Relaxed point defects in AlP (F-43m)

Each is one defect in a periodic cell, named by the atoms that it adds and removes. Nearby atoms may have rearranged, and its site needn't be the most stable one. Unless it was free, the lattice is the bulk crystal's, which may come from another functional.

Mn in place of one Al atom (Al26MnP27, atomic moments summing to 3.7 μB), relaxed in r2SCAN:
54
Lattice="-8.2192 0 8.2192 0 8.2192 8.2192 -8.2192 8.2192 0" pbc="T T T"
Al -5.473 5.458 0.02
Al -2.718 0.027 2.724
Al -5.47 2.723 2.747
Al -2.747 5.484 2.741
Al -8.198 5.456 2.753
P -4.11 4.106 4.109
P -6.844 6.852 4.108
P -9.571 9.598 4.103
Al -5.5 0.027 5.496
Al -2.75 2.722 5.472
Al -8.233 2.754 5.492
Al -10.953 5.489 5.486
Al -5.474 5.484 5.477
Al -0.022 5.457 5.467
Al -8.211 8.218 5.477
P -6.849 4.127 6.848
P -4.103 6.853 6.844
P -6.843 9.592 6.846
P -9.596 12.302 6.84
P -9.587 6.865 6.853
P -12.341 9.596 6.866
Al -10.941 2.751 8.207
Al -5.495 2.755 8.232
Al -8.219 5.489 8.22
Al -2.744 5.46 8.198
Al -10.966 8.218 8.226
Al -5.472 8.218 8.213
Al -8.219 10.946 8.219
Mn -8.213 16.421 8.224
P -9.589 4.127 9.591
P -12.338 6.854 9.593
P -6.85 6.865 9.587
P -15.064 9.599 9.602
P -9.595 9.593 9.593
P -4.098 9.595 9.574
P -12.33 12.338 9.596
P -6.843 12.302 9.597
P -9.576 15.015 9.585
Al -8.205 2.759 10.95
Al -5.483 5.49 10.953
Al -13.7 8.238 10.961
Al -8.227 8.217 10.962
Al -10.962 10.962 10.964
P -9.595 6.851 12.329
P -12.326 9.597 12.331
P -6.866 9.597 12.334
P -15.057 12.339 12.327
P -9.597 12.337 12.334
P -12.328 15.078 12.33
Al -10.953 8.236 13.701
Al -13.692 10.962 13.697
P -9.589 9.594 15.062
P -12.323 12.337 15.063
P -15.081 15.014 15.072

Mn in place of one Al atom (Al26MnP27, charge -2, atomic moments summing to 4.1 μB), relaxed in r2SCAN:
54
Lattice="-8.2192 0 8.2192 0 8.2192 8.2192 -8.2192 8.2192 0" pbc="T T T"
P -4.11 4.112 4.109
P -6.85 6.85 4.097
P -9.585 9.597 4.102
Al -10.954 5.472 5.483
Al -5.483 5.486 5.48
Al -8.215 8.217 5.469
Al -10.958 10.946 5.48
Al -8.197 13.695 5.5
P -6.845 4.119 6.845
P -6.843 9.593 6.841
P -9.59 12.32 6.849
P -4.098 6.848 6.85
P -9.587 6.862 6.852
P -12.338 9.594 6.853
Mn -8.217 0.018 8.221
Al -8.219 5.473 8.219
Al -10.967 8.217 8.224
Al -5.47 8.216 8.215
Al -13.71 10.958 8.242
Al -8.219 10.95 8.219
Al -10.936 13.695 8.241
Al -5.5 13.695 8.198
P -9.592 4.119 9.595
P -12.341 6.851 9.589
P -6.851 6.861 9.586
P -15.045 9.628 9.614
P -9.595 9.592 9.597
P -4.101 9.594 9.586
P -12.33 12.338 9.591
P -6.85 12.321 9.588
P -9.6 15.044 9.601
Al -13.714 8.241 10.946
Al -16.414 10.959 10.95
Al -8.241 13.695 10.939
Al -10.942 16.411 10.947
Al -10.956 5.486 10.957
Al -5.482 5.474 10.957
Al -8.222 8.215 10.97
Al -5.482 10.946 10.957
Al -10.962 10.963 10.969
P -9.588 6.848 12.34
P -12.326 9.583 12.331
P -6.852 9.596 12.336
P -15.065 12.341 12.326
P -9.589 12.339 12.333
P -12.328 15.068 12.33
Al -10.94 8.238 13.715
Al -13.692 10.963 13.691
Al -8.241 10.957 13.711
Al -13.715 16.41 13.711
P -9.61 9.625 15.047
P -12.326 12.337 15.069
P -15.057 15.044 15.056
Al -10.944 10.957 16.417

Mn in place of one Al atom (Al26MnP27, charge -1, atomic moments summing to 4.3 μB), relaxed in r2SCAN:
54
Lattice="-8.2192 0 8.2192 0 8.2192 8.2192 -8.2192 8.2192 0" pbc="T T T"
Al -5.482 2.745 2.737
P -4.11 4.12 4.109
P -6.852 6.854 4.104
P -9.594 9.597 4.107
Al -2.737 2.745 5.482
Al -5.482 5.489 5.481
Al -8.22 8.222 5.472
P -6.846 4.113 6.846
P -9.589 6.852 6.848
P -12.331 9.597 6.845
P -6.85 9.594 6.85
P -9.589 12.34 6.849
P -4.105 6.853 6.852
Al -8.218 5.473 8.22
Al -10.965 8.221 8.217
Al -5.472 8.221 8.221
Al -13.708 10.951 8.236
Al -8.219 10.968 8.219
Al -10.957 13.701 8.241
Mn -8.216 16.415 8.222
P -9.591 4.113 9.593
P -12.334 6.855 9.586
P -6.848 6.853 9.59
P -15.048 9.615 9.609
P -9.589 9.593 9.589
P -4.107 9.596 9.594
P -12.333 12.326 9.588
P -6.85 12.34 9.588
P -9.623 15.04 9.623
Al -16.42 10.951 10.95
Al -10.957 5.489 10.957
Al -13.707 8.242 10.951
Al -8.217 8.221 10.967
Al -10.963 10.96 10.967
Al -13.696 13.691 10.962
Al -8.242 13.701 10.957
Al -10.956 16.421 10.957
P -9.586 6.852 12.334
P -12.327 9.587 12.33
P -6.844 9.596 12.331
P -15.069 12.326 12.325
P -9.586 12.325 12.335
P -12.328 15.068 12.33
Al -10.948 8.24 13.709
Al -8.236 10.948 13.711
Al -13.691 10.96 13.694
Al -16.416 13.701 13.701
Al -10.96 13.69 13.698
Al -13.7 16.421 13.702
P -15.034 15.04 15.035
P -9.607 9.611 15.051
P -12.322 12.324 15.071
Al -10.947 10.949 16.422
Al -13.699 13.701 16.417

Mn in place of one Al atom (Al26MnP27, charge +1, atomic moments summing to 3 μB), loosely relaxed in r2SCAN:
54
Lattice="-8.2192 0 8.2192 0 8.2192 8.2192 -8.2192 8.2192 0" pbc="T T T"
Al -5.46 5.489 0.036
Al -5.482 2.753 2.737
Al -2.731 5.453 2.735
Al -8.232 10.945 2.75
Al -2.754 0.059 2.754
Al -8.186 5.487 2.762
Al -5.437 8.188 2.784
P -4.108 4.106 4.111
P -6.839 6.849 4.138
P -9.583 9.591 4.133
Al -2.774 8.201 5.443
Al -5.466 0.059 5.464
Al -2.734 2.754 5.484
Al -10.95 5.486 5.49
Al -5.483 5.453 5.488
Al -0.034 5.492 5.461
Al -8.212 8.216 5.499
Al -5.484 10.96 5.486
P -4.133 6.854 6.839
P -6.86 4.085 6.856
P -9.581 6.847 6.858
P -12.306 9.591 6.855
P -6.853 9.603 6.855
P -9.584 12.342 6.852
Mn -8.219 0.027 8.22
Al -8.219 5.466 8.219
Al -2.754 5.493 8.182
Al -10.94 8.215 8.226
Al -5.495 8.218 8.215
Al -13.692 10.943 8.202
Al -2.747 10.946 8.225
Al -8.217 10.968 8.222
P -9.581 4.085 9.58
P -6.858 6.848 9.579
P -12.301 6.85 9.6
P -15.045 9.512 9.615
P -9.585 9.602 9.585
P -4.129 9.594 9.582
P -12.329 12.336 9.594
P -6.85 12.342 9.589
P -9.572 15.1 9.583
Al -5.491 5.488 10.947
Al -8.224 8.217 10.941
Al -10.952 10.961 10.953
P -9.599 6.854 12.304
P -12.329 9.614 12.328
P -6.857 9.594 12.308
P -15.062 12.336 12.33
P -9.597 12.339 12.326
P -12.33 15.062 12.328
Al -8.217 10.947 13.688
P -9.608 9.526 15.046
P -12.331 12.337 15.063
P -15.076 15.1 15.084
